Relaxed structures: amorphous As48Si11.5Se21.5Te19

A learned potential made each cell by melting and quenching, and set its density. DFT then relaxed only the atoms.

A cell of the glass (As38Se17Si9Te15), relaxed in r2SCAN-D3:
79
Lattice="13.4836 0 0 0 13.4836 0 0 0 13.4836" pbc="T T T"
Si 8.54 6.922 0.015
Te 3.537 4.725 0.244
As 3.515 10.907 0.207
Se 10.977 12.311 0.174
Se 10.273 8.371 0.345
Te 0.233 1.651 0.513
As 5.88 0.472 0.839
As 3.468 7.425 0.928
As 1.012 7.767 1.072
As 7.289 4.373 1.336
As 8.978 12.094 1.507
Se 6.952 6.782 1.635
Te 8.156 1.088 2.019
Te 1.867 9.984 2.122
As 4.41 4.38 2.832
Te 11.66 2.988 3.069
Se 3.57 2.283 3.328
As 5.806 11.482 3.366
Se 11.922 8.465 3.536
As 2.8 6.075 3.636
Te 0.404 4.537 3.768
As 7.832 10.465 4.489
As 5.964 0.121 4.746
Se 0.977 0.745 4.675
As 0.363 7.927 4.877
Te 3.795 10.817 4.904
As 10.666 4.486 4.971
Te 4.704 7.455 5.003
Se 8.543 3.275 5.071
As 12.576 11.475 5.067
As 1.793 2.893 5.358
As 10.489 8.36 5.486
As 8.15 12.704 5.588
As 10.984 0.833 6.137
As 0.855 10.082 6.073
As 5.38 5.128 6.2
Se 7.071 9.468 6.598
As 13.225 13.341 6.56
Si 11.564 3.08 6.732
As 10.964 10.543 6.705
As 4.609 12.606 6.668
As 12.338 7.198 6.751
As 2.985 7.661 7.084
Si 6.737 11.661 7.171
Si 8.24 3.561 7.317
Se 0.194 3.341 7.472
Te 7.364 5.872 7.737
Te 6.368 1.868 7.808
Se 3.578 5.413 7.755
As 12.825 9.373 7.932
Si 10.211 0.984 8.409
Se 4.197 9.079 8.606
As 10.166 3.356 8.67
Si 8.016 0.545 9.198
Te 2.111 0.738 9.232
As 2.238 10.345 9.312
Se 7.255 11.883 9.418
Te 11.827 0.024 10.13
Se 1.695 6.763 10.086
Te 11.099 6.556 10.22
As 3.467 12.254 10.397
Se 10.811 10.186 10.501
As 2.359 2.442 11.22
Si 2.046 8.794 11.162
Te 8.282 1.755 11.422
Si 13.302 6.734 11.444
Se 7.752 7.815 11.516
Si 9.968 8.394 11.549
As 9.918 12.224 11.513
As 13.375 2.927 11.735
As 5.791 1.803 12.182
As 1.884 12.173 12.271
As 4.04 8.864 12.402
As 0.084 8.828 12.53
As 5.961 4.255 12.706
Se 13.462 5.057 12.987
As 2.614 0.881 13.196
Te 7.001 11.78 13.265
Se 9.301 4.781 13.476

A cell of the glass (As38Se17Si9Te15), relaxed in r2SCAN-D3:
79
Lattice="13.4836 0 0 0 13.4836 0 0 0 13.4836" pbc="T T T"
As 9.027 5.756 0.337
As 8.325 3.329 0.513
Si 6.212 9.721 0.688
Se 6.516 12.013 0.882
Se 4.052 9.025 0.971
As 5.914 3.21 1.277
Se 1.792 3.358 1.696
Te 0.783 7.711 2.049
Se 9.795 2.369 2.165
As 7.541 6.378 2.303
As 7.708 8.871 2.348
Te 11.58 8.334 2.645
As 6.095 1.407 2.954
As 13.445 4.265 3.04
Se 11.853 12.135 3.017
As 3.436 4.388 3.103
As 4.224 7.983 3.143
As 1.772 11.092 3.359
Si 8.186 2.156 3.781
As 9.629 11.931 3.778
Te 9.579 6.082 3.946
Se 12.442 2.348 3.968
As 5.915 9.639 3.953
As 2.02 8.75 4.144
Te 1.161 0.886 4.519
As 4.457 2.52 4.518
As 1.689 4.919 4.81
Te 3.51 12.324 4.839
As 13.221 11.398 4.868
As 7.993 4.165 5.045
As 12.22 9.064 5.08
Te 9.516 0.648 5.498
As 5.627 4.364 5.732
Te 9.925 10.123 5.694
Te 6.665 8.421 6.162
Te 1.752 2.836 6.378
As 4.24 7.555 6.594
As 5.547 0.837 7.116
As 8.785 3.406 7.216
Se 12.275 5.197 7.209
Te 7.721 12.814 7.237
As 2.954 9.574 7.302
As 6.377 3.124 7.773
As 10.533 7.004 7.932
As 8.335 5.848 8.172
Se 1.281 12.633 8.288
As 1.905 5.919 8.381
Se 13.04 9.152 8.442
Se 4.559 10.641 8.741
Te 4.513 6.31 8.876
Si 1.661 8.27 8.885
Te 8.439 8.791 9.14
As 3.741 2.834 9.414
Si 12.371 4.647 9.421
As 4.901 0.622 9.526
Si 13.476 11.151 9.498
Si 3.254 12.384 9.474
Se 11.649 2.442 9.554
Se 11.379 11.938 10.007
As 11.081 6.433 10.316
As 9.103 4.957 10.361
As 0.977 5.053 10.557
As 1.764 2.703 10.879
Se 2.165 8.551 11.12
Si 1.205 10.599 11.416
As 3.849 3.666 11.746
As 8.616 8.311 11.705
Se 2.781 12.228 11.729
Si 11.251 2.437 11.823
As 7.501 6.114 11.858
As 6.583 9.651 11.861
Te 8.703 1.8 11.96
As 7.783 11.842 12.314
Si 11.683 11.999 12.291
Se 11.799 4.337 12.768
Te 4.878 1.611 13.009
Te 12.572 0.711 13.095
Se 13.196 10.471 13.127
Se 9.847 11.215 13.438

A cell of the glass (As38Se17Si9Te15), relaxed in r2SCAN-D3:
79
Lattice="13.4836 0 0 0 13.4836 0 0 0 13.4836" pbc="T T T"
As 4.444 1.901 0.336
Si 7.684 0.712 0.443
As 12.885 11.13 0.368
Se 0.658 6.776 0.475
As 5.18 8.265 0.456
Te 9.458 12.345 0.585
Te 13.087 0.452 0.701
Se 4.853 11.982 0.894
As 8.54 4.253 1.033
Si 2.464 5.426 0.963
As 7.25 9.573 1.21
As 5.577 5.977 1.429
As 10.997 7.37 1.353
Si 8.589 7.594 1.402
Si 1.503 8.661 1.452
Te 11.051 4.752 1.584
As 3.326 0.193 1.718
Se 1.567 3.398 1.657
As 3.661 8.574 2.453
Se 7.622 1.205 2.672
As 10.01 0.641 2.84
As 3.591 6.155 2.945
Se 0.059 9.385 3.131
Te 7.421 6.704 3.399
Si 11.992 7.687 3.516
As 4.459 0.742 3.915
Se 5.032 3.126 3.936
Se 10.195 12.07 4.086
Se 13.248 5.914 4.428
Te 2.143 1.309 5.007
Te 9.786 4.294 5.253
Te 10.521 8.605 5.313
As 3.23 3.644 5.476
As 3.386 11.545 5.709
As 8.792 12.836 5.872
As 3.839 7.768 6.088
As 2.07 9.455 6.096
Si 12.028 4.978 6.2
As 6.544 5.681 6.512
Se 13.37 3.15 6.704
Te 5.793 11.165 6.68
As 12.69 8.25 6.781
As 10.002 1.194 7.079
As 7.696 2.145 7.064
As 8.44 4.457 7.542
Si 5.302 8.862 7.58
Se 4.14 2.995 7.664
As 7.356 7.663 7.72
As 2.104 12.394 7.668
Te 9.138 11.208 7.931
As 11.552 6.469 8.033
Si 4.963 5.079 8.152
As 3.195 6.691 8.26
As 1.788 10.071 8.498
Te 12.617 10.19 8.467
Si 13.214 3.07 9
As 9.437 0.023 9.24
Se 7.312 1.157 9.276
Te 3.997 13.014 9.349
Se 11.035 3.448 9.569
As 4.335 8.358 9.723
Te 13.422 0.699 9.894
Se 1.149 4.546 9.985
As 13.13 6.437 9.982
Se 6.061 4.928 10.133
As 6.581 7.262 10.1
Te 9.737 6.802 11.222
As 2.159 13.42 11.171
As 11.627 5.041 11.389
Se 12.095 11.385 11.624
As 2.91 2.199 11.895
As 11.192 0.066 12.284
Te 7.692 10.535 12.282
Te 8.671 2.562 12.502
Se 3.825 5.35 12.72
As 5.761 13.467 12.729
As 0.754 2.685 12.992
As 7.958 6.161 13.079
Se 1.543 10.317 13.323

A cell of the glass (As38Se17Si9Te15), relaxed in r2SCAN-D3:
79
Lattice="13.4836 0 0 0 13.4836 0 0 0 13.4836" pbc="T T T"
Te 2.054 9.985 0.003
Te 5.995 4.099 0.29
As 9.247 12.105 0.358
As 7.69 6.238 0.622
Se 2.825 0.157 0.719
Si 8.336 0.719 0.916
As 13.007 12.482 1.093
As 5.713 11.618 1.191
As 4.08 5.656 1.439
As 0.837 6.283 1.56
As 0.784 1.019 1.731
Si 3.296 11.449 1.686
Te 10.346 1.9 1.983
As 3.125 3.454 2.097
Se 6.462 0.268 2.236
As 12.318 9.21 2.166
As 12.043 6.731 2.409
As 4.118 9.052 2.492
As 6.886 3.247 2.635
Te 8.314 9.173 2.685
As 2.022 7.89 3.098
Te 8.012 5.69 3.152
As 1.227 4.508 3.283
Si 10.569 9.739 3.698
As 4.811 5.899 3.802
Te 2.069 12.028 3.877
As 4.789 3.423 3.952
Se 10.911 11.955 4.049
As 0.239 9.118 4.248
As 6.753 10.728 4.226
As 2.515 6.095 4.723
As 12.624 6.933 4.806
As 4.901 9.124 4.826
Te 8.513 1.143 5.417
As 10.532 8.088 5.443
Si 3.533 10.941 5.607
Si 9.534 12.332 5.876
Se 2.342 2.081 6.041
Te 4.975 12.955 5.98
Te 9.836 4.61 6.083
As 8.144 10.455 6.262
Te 0.325 3.41 6.866
As 7.513 5.417 6.972
As 3.672 3.796 7.157
As 10.256 1.833 7.252
Se 11.522 8.989 7.478
As 2.027 8.182 7.556
Se 2.452 10.568 7.593
As 5.609 2.291 7.838
Te 6.548 11.746 7.873
Te 4.47 7.164 7.952
Te 10.732 12.753 8.023
As 11.343 5.21 8.116
Se 8.136 7.387 8.222
Si 10.423 7.336 8.603
As 7.066 3.984 8.947
As 8.911 2.379 9.33
Te 0.522 2.349 9.415
Si 2.933 3.179 9.384
Se 4.457 1.521 9.825
Se 1.505 7.932 9.913
As 10.571 4.047 10.154
Si 3.493 6.811 10.232
As 5.881 9.353 10.544
Se 10.763 7.587 10.827
Se 4.531 11.337 10.946
Se 3.214 4.71 11.092
As 9.111 5.847 11.144
Se 12.101 11.686 11.407
As 7.987 11.979 11.713
Se 4.855 7.596 11.874
Se 7.578 9.649 12.178
As 5.703 12.76 12.43
As 0.838 12.186 12.526
Se 7.855 1.94 12.59
As 11.082 1.983 12.912
Si 11.281 13.047 13.05
Te 0.159 2.579 13.193
Se 9.755 5.339 13.405

A cell of the glass (As38Se17Si9Te15), relaxed in r2SCAN-D3:
79
Lattice="13.4836 0 0 0 13.4836 0 0 0 13.4836" pbc="T T T"
Si 10.466 12.384 0.18
Te 3.58 7.282 0.265
Te 4.604 13.277 0.287
As 9.043 6.45 0.38
Te 2.7 3.298 0.619
As 12.353 3.847 0.634
Se 13.224 10.068 0.697
Si 0.524 2.191 1.245
Si 9.246 1.983 1.488
As 12.466 12.159 1.527
As 8.6 11.859 1.634
Te 6.962 3.015 1.672
As 13.476 5.7 1.925
Se 10.719 3.509 2.371
As 11.533 7.266 2.611
As 9.923 10.116 2.896
Se 9.109 0.296 3.025
Se 2.225 11.974 3.001
Se 4.544 9.279 3.081
As 7.769 6.895 3.171
Se 0.279 1.782 3.5
Se 4.084 1.656 3.645
As 2.917 7.522 3.595
Te 4.268 5.305 3.75
Si 2.122 0.546 4.02
As 8.012 9.184 4.13
As 9.931 6.075 4.203
Te 13.078 8.107 4.55
Si 3.657 10.888 4.466
As 6.4 5.968 5.113
Si 10.587 10.889 5.088
Se 5.505 12.053 5.218
Se 12.123 12.579 5.337
Si 4.461 0.564 5.609
As 9.328 7.829 5.8
As 5.532 8.11 5.999
As 3.086 7.66 6.098
Se 9.748 1.96 6.179
Se 2.269 0.26 6.291
As 11.412 9.043 6.297
Se 2.545 10.007 6.29
Se 8.893 11.705 6.432
Si 10.466 13.333 6.702
Se 5.67 2.079 6.77
Te 13.014 3.61 6.965
As 7.681 4.471 7.976
As 9.888 5.669 8.119
As 6.9 0.734 8.352
Te 6.366 8.174 8.447
Si 10.054 2.187 8.453
As 1.643 4.013 8.452
Se 10.994 0.146 8.911
As 11.462 4 9.038
As 2.853 7.251 9.345
As 0.681 6.072 9.499
As 8.014 2.613 9.582
As 6.752 5.922 9.755
As 5.89 11.339 9.763
As 5.088 0.221 9.986
Te 0.864 2.202 10.196
As 9.034 6.944 10.152
Te 2.102 9.467 10.41
Te 4.594 3.649 10.815
As 4.613 9.781 11.129
As 3.404 5.941 11.553
Te 11.903 7.581 11.568
As 2.931 1.886 11.815
As 1.092 5.212 11.847
As 10.218 5.583 11.82
Se 10.601 11.092 11.797
As 7.108 11.472 11.983
As 6.479 0.444 12.064
Te 10.029 1.213 12.715
Se 8.155 8.476 13.042
Te 7.136 4.822 13.106
Te 0.443 0.092 13.339
As 5.1 10.744 13.337
As 0.791 7.138 13.418
As 10.834 9.249 13.356

A cell of the glass (As38Se17Si9Te15), relaxed in r2SCAN-D3:
79
Lattice="13.4836 0 0 0 13.4836 0 0 0 13.4836" pbc="T T T"
Si 12.798 7.335 0.883
Te 12.042 11.455 0.859
Se 12.707 5.076 1.043
Te 1.891 2.829 1.133
As 3.305 0.64 1.375
As 6.203 6.501 1.455
As 1.266 8.545 1.458
As 8.27 9.721 1.595
As 5.925 8.92 1.839
Se 5.184 1.967 2.139
As 10.863 7.806 2.171
Te 11.636 1.83 2.348
Se 7.814 3.674 2.415
As 8.408 13.225 2.502
As 10.992 5.349 2.746
Se 4.274 5.765 2.765
Se 1.121 11.72 3.08
As 7.834 5.92 3.304
Si 6.335 0.504 3.488
As 8.273 11.026 3.711
As 2.682 13.46 3.686
Te 4.888 11.957 3.821
As 9.91 0.877 4.078
Te 13.233 2.823 4.325
Se 0.82 6.539 4.334
Si 11.366 8.813 4.252
Si 8.513 2.74 4.404
Si 5.763 6.023 4.451
As 1.937 10.044 4.631
As 10.611 11.035 4.658
As 12.275 5.236 4.902
Si 0.077 8.557 5.081
Te 3.135 3.541 5.238
Se 6.777 1.604 5.446
Te 5.782 8.406 5.374
Se 9.386 4.251 5.719
Se 10.018 7.652 5.737
As 5.189 4.746 6.404
Si 9.978 9.756 6.639
As 0.977 11.135 6.62
Te 4.089 7.062 7.166
As 0.397 8.872 7.472
Se 13.447 0.7 7.661
As 2.184 3.81 7.674
As 7.833 10.101 7.74
Se 2.971 11.999 7.692
As 13.264 3.079 7.787
Te 11.686 9.938 8.487
Si 1.91 0.258 8.789
Se 3.306 2.08 8.878
As 8.317 4.441 8.854
As 10.452 5.677 8.914
Se 7.601 8.024 8.917
Te 9.549 2.141 9.001
Te 8.722 11.887 9.544
As 2.964 6.325 10.146
Se 13.453 3.516 10.162
As 9.638 7.652 10.206
Se 5.178 12.05 10.359
As 5.094 5.632 10.567
As 11.539 4.769 10.961
As 3.065 11.007 11.009
Si 8.274 4.142 11.238
Te 1.474 13.1 11.199
As 10.193 2.764 11.473
As 9.235 10.521 11.701
As 1.611 5.385 11.974
Te 12.533 8.156 11.989
Se 6.637 2.802 12.073
As 2.891 3.275 12.23
Se 10.914 12.178 12.182
Te 8.548 6.424 12.332
As 5.473 12.876 12.595
As 4.981 4.476 12.725
As 5.688 9.354 12.87
As 0.476 10.073 13.109
Te 2.877 7.453 13.15
As 7.344 11.16 13.21
As 3.919 11.078 13.362
